Relaxed crystal structures

Sr3Nb2As4 (R-3m), relaxed in r2SCAN:
{"group": "R-3m", "cell": {"a": 8.4, "c": 12.201}, "sites": [["Sr", "9d", 0.5, 0, 0.5], ["Nb", "6c", 0, 0, 0.3943], ["As", "3a", 0, 0, 0], ["As", "9e", 0.5, 0, 0]]}

Sr3Nb2As4 (C2/c), relaxed in r2SCAN:
{"group": "C2/c", "cell": {"a": 13.813, "b": 10.62, "c": 6.816, "beta": 91.2}, "sites": [["Sr", "8f", 0.1201, 0.1288, 0.5349], ["Sr", "4e", 0, 0.4025, 0.25], ["Nb", "8f", 0.293, 0.131, 0.0698], ["As", "8f", 0.1094, 0.1711, 0.0282], ["As", "8f", 0.3387, 0.0813, 0.4209]]}

Sr3Nb2As4 (Pnma), relaxed in r2SCAN:
{"group": "Pnma", "cell": {"a": 7.182, "b": 11.843, "c": 11.712}, "sites": [["Sr", "8d", 0.5642, 0.9224, 0.1451], ["Sr", "4c", 0.3959, 0.25, 0.2365], ["Nb", "8d", -0.0583, 0.1266, 0.9721], ["As", "8d", 0.1592, 0.056, 0.1287], ["As", "4c", 0.6637, 0.25, 0.0324], ["As", "4c", 0.1137, 0.25, 0.8309]]}

Sr3Nb2As4 (P2), relaxed in r2SCAN:
{"group": "P2", "cell": {"a": 4.784, "b": 85.537, "c": 4.784, "beta": 90.28}, "sites": [["Sr", "1a", 0, 0, 0], ["Sr", "1a", 0, 0.0945, 0], ["Sr", "1a", 0, 0.1891, 0], ["Sr", "1a", 0, 0.2836, 0], ["Sr", "1a", 0, 0.3781, 0], ["Sr", "1a", 0, 0.4727, 0], ["Sr", "1a", 0, 0.5702, 0], ["Sr", "1a", 0, 0.9017, 0], ["Sr", "1b", 0, 0.0338, 0.5], ["Sr", "1b", 0, 0.1283, 0.5], ["Sr", "1b", 0, 0.2229, 0.5], ["Sr", "1b", 0, 0.3174, 0.5], ["Sr", "1b", 0, 0.4119, 0.5], ["Sr", "1b", 0, 0.5066, 0.5], ["Sr", "1b", 0, 0.939, 0.5], ["Sr", "1c", 0.5, 0.0607, 0], ["Sr", "1c", 0.5, 0.1553, 0], ["Sr", "1c", 0.5, 0.2498, 0], ["Sr", "1c", 0.5, 0.3443, 0], ["Sr", "1c", 0.5, 0.4389, 0], ["Sr", "1c", 0.5, 0.5337, 0], ["Sr", "1c", 0.5, 0.9661, 0], ["Sr", "1d", 0.5, 0.5702, 0.5], ["Sr", "1d", 0.5, 0.9017, 0.5], ["Nb", "1a", 0, 0.6103, 0], ["Nb", "1a", 0, 0.751, 0], ["Nb", "1b", 0, 0.6806, 0.5], ["Nb", "1b", 0, 0.8213, 0.5], ["Nb", "1c", 0.5, 0.6806, 0], ["Nb", "1c", 0.5, 0.8213, 0], ["Nb", "1d", 0.5, 0.6103, 0.5], ["Nb", "1d", 0.5, 0.751, 0.5], ["Nb", "2e", 0.2493, 0.8569, 0.7494], ["Nb", "2e", 0.2498, 0.6454, 0.2502], ["Nb", "2e", 0.25, 0.7158, 0.75], ["Nb", "2e", 0.2501, 0.7861, 0.2499], ["As", "1a", 0, 0.6687, 0], ["As", "1a", 0, 0.8094, 0], ["As", "1b", 0, 0.0698, 0.5], ["As", "1b", 0, 0.1643, 0.5], ["As", "1b", 0, 0.2589, 0.5], ["As", "1b", 0, 0.3534, 0.5], ["As", "1b", 0, 0.448, 0.5], ["As", "1b", 0, 0.5433, 0.5], ["As", "1b", 0, 0.5958, 0.5], ["As", "1b", 0, 0.7391, 0.5], ["As", "1b", 0, 0.8797, 0.5], ["As", "1b", 0, 0.9752, 0.5], ["As", "1c", 0.5, 0.0247, 0], ["As", "1c", 0.5, 0.1193, 0], ["As", "1c", 0.5, 0.2138, 0], ["As", "1c", 0.5, 0.3083, 0], ["As", "1c", 0.5, 0.4029, 0], ["As", "1c", 0.5, 0.4975, 0], ["As", "1c", 0.5, 0.5961, 0], ["As", "1c", 0.5, 0.7391, 0], ["As", "1c", 0.5, 0.8794, 0], ["As", "1c", 0.5, 0.9296, 0], ["As", "1d", 0.5, 0.6687, 0.5], ["As", "1d", 0.5, 0.8094, 0.5], ["As", "2e", 0.2502, 0.6333, 0.7502], ["As", "2e", 0.25, 0.7039, 0.25], ["As", "2e", 0.2499, 0.7742, 0.7499], ["As", "2e", 0.2501, 0.8445, 0.2499]]}

Sr3Nb2As4 (C2/m), relaxed in r2SCAN:
{"group": "C2/m", "cell": {"a": 16.349, "b": 4.151, "c": 7.777, "beta": 113.47}, "sites": [["Sr", "2a", 0, 0, 0], ["Sr", "4i", 0.8734, 0, 0.4547], ["Nb", "4i", 0.3165, 0, 0.0177], ["As", "4i", 0.7869, 0, 0.7932], ["As", "4i", 0.4711, 0, 0.2647]]}

Sr3Nb2As4 (P-4m2), relaxed in r2SCAN:
{"group": "P-4m2", "cell": {"a": 4.23, "c": 12.937}, "sites": [["Nb", "1a", 0, 0, 0], ["Nb", "1b", 0.5, 0.5, 0], ["As", "2g", 0, 0.5, 0.1229], ["As", "2g", 0, 0.5, 0.3298], ["Sr", "2g", 0, 0.5, 0.7601], ["Sr", "1d", 0, 0, 0.5]]}

Sr3Nb2As4 (C2/m), relaxed in r2SCAN:
{"group": "C2/m", "cell": {"a": 15.692, "b": 3.74, "c": 9.092, "beta": 118}, "sites": [["Sr", "2a", 0, 0, 0], ["Sr", "4i", 0.8806, 0, 0.5423], ["Nb", "4i", 0.2462, 0, 0.1216], ["As", "4i", 0.8837, 0, 0.2035], ["As", "4i", 0.6709, 0, 0.2447]]}

Sr3Nb2As4 (P21/c), relaxed in r2SCAN:
{"group": "P2_1/n", "cell": {"a": 4.181, "b": 9.564, "c": 12.149, "beta": 92.77}, "sites": [["Sr", "2d", 0, 0, 0.5], ["Sr", "4e", 0.7486, 0.7852, 0.2214], ["Nb", "4e", 0.2618, 0.059, 0.073], ["As", "4e", 0.7575, 0.1936, 0.0074], ["As", "4e", 0.2865, 0.0279, 0.2779]]}

Ba2SrNb2As4 (C2/m), relaxed in r2SCAN:
{"group": "C2/m", "cell": {"a": 16.591, "b": 4.25, "c": 7.962, "beta": 112.01}, "sites": [["Sr", "2a", 0, 0, 0], ["Ba", "4i", 0.8739, 0, 0.4606], ["Nb", "4i", 0.3146, 0, 0.0126], ["As", "4i", 0.7888, 0, 0.8054], ["As", "4i", 0.4642, 0, 0.2492]]}

Ba2SrNb2As4 (P21/c), relaxed in r2SCAN:
{"group": "P2_1/n", "cell": {"a": 4.308, "b": 9.905, "c": 12.256, "beta": 91.24}, "sites": [["Sr", "2d", 0, 0, 0.5], ["Ba", "4e", 0.7504, 0.7832, 0.2192], ["Nb", "4e", 0.2572, 0.0577, 0.0717], ["As", "4e", 0.7555, 0.1851, 0.0099], ["As", "4e", 0.2728, 0.0275, 0.2747]]}

Sr3Nb2As4 (Pmc21), relaxed in r2SCAN:
{"group": "Pmc2_1", "cell": {"a": 4.195, "b": 12.183, "c": 9.416}, "sites": [["Sr", "2a", 0, 0.0202, 0], ["Sr", "2a", 0, 0.239, 0.2618], ["Sr", "2b", 0.5, 0.4664, 0.5711], ["Nb", "2a", 0, 0.3169, 0.8541], ["Nb", "2b", 0.5, 0.1724, 0.7348], ["As", "2a", 0, 0.2388, 0.5981], ["As", "2a", 0, 0.4819, 0.317], ["As", "2b", 0.5, 0.0346, 0.2598], ["As", "2b", 0.5, 0.2545, 0.9936]]}

Sr3Nb2As4 (Pmn21), relaxed in r2SCAN:
{"group": "Pmn2_1", "cell": {"a": 4.202, "b": 9.409, "c": 12.158}, "sites": [["Sr", "2a", 0, 0.2231, 0.972], ["Sr", "2a", 0, 0.4711, 0.705], ["Sr", "2a", 0, 0.9546, 0.7575], ["Nb", "2a", 0, 0.8126, 0.0652], ["Nb", "2a", 0, 0.3079, 0.4206], ["As", "2a", 0, 0.0477, 0.4988], ["As", "2a", 0, 0.5572, 0.9844], ["As", "2a", 0, 0.7794, 0.2707], ["As", "2a", 0, 0.2808, 0.2171]]}

Sr3Nb2As4 (P21/m), relaxed in r2SCAN:
{"group": "P2_1/m", "cell": {"a": 15.371, "b": 4.193, "c": 15.405, "beta": 75.42}, "sites": [["Sr", "2e", 0.2547, 0.75, 0.2278], ["Sr", "2e", 0.2745, 0.75, 0.7404], ["Sr", "2e", -0.0061, 0.75, 0.2184], ["Sr", "2e", 0.5155, 0.75, 0.7196], ["Sr", "2e", 0.2817, 0.75, 0.9897], ["Sr", "2e", 0.7817, 0.75, 0.4998], ["Nb", "2e", 0.0671, 0.25, 0.0082], ["Nb", "2e", 0.5654, 0.25, 0.5046], ["Nb", "2e", 0.4925, 0.25, 0.9348], ["Nb", "2e", 0.9957, 0.25, 0.433], ["As", "2e", 0.1022, 0.75, 0.9074], ["As", "2e", 0.6039, 0.75, 0.4025], ["As", "2e", 0.5983, 0.75, 0.8963], ["As", "2e", 0.0944, 0.75, 0.3991], ["As", "2e", 0.1528, 0.25, 0.1272], ["As", "2e", 0.6526, 0.25, 0.6203], ["As", "2e", 0.3766, 0.25, 0.8428], ["As", "2e", 0.8766, 0.25, 0.3514]]}

Ba2SrNb2As4 (Pmn21), relaxed in r2SCAN:
{"group": "Pmn2_1", "cell": {"a": 4.315, "b": 9.862, "c": 12.168}, "sites": [["Sr", "2a", 0, 0.2275, 0.972], ["Ba", "2a", 0, 0.4727, 0.7047], ["Ba", "2a", 0, 0.9576, 0.764], ["Nb", "2a", 0, 0.8101, 0.066], ["Nb", "2a", 0, 0.3057, 0.4213], ["As", "2a", 0, 0.0599, 0.5011], ["As", "2a", 0, 0.5676, 0.9814], ["As", "2a", 0, 0.7783, 0.2723], ["As", "2a", 0, 0.2795, 0.218]]}

Sr3Nb2As4 (P21/c), relaxed in r2SCAN:
{"group": "P2_1/c", "cell": {"a": 8.984, "b": 6.058, "c": 17.971, "beta": 96.16}, "sites": [["Sr", "4e", 0.1059, 0.2487, 0.447], ["Sr", "4e", 0.1211, 0.2455, 0.6937], ["Sr", "4e", 0.3875, 0.743, 0.5604], ["Nb", "4e", 0.3143, 0.6851, 0.3427], ["Nb", "4e", 0.4939, 0.4987, 0.7531], ["As", "4e", 0.1236, 0.7487, 0.4381], ["As", "4e", 0.2287, 0.7405, 0.7067], ["As", "4e", 0.3293, 0.2289, 0.8353], ["As", "4e", 0.4137, 0.2392, 0.6143]]}
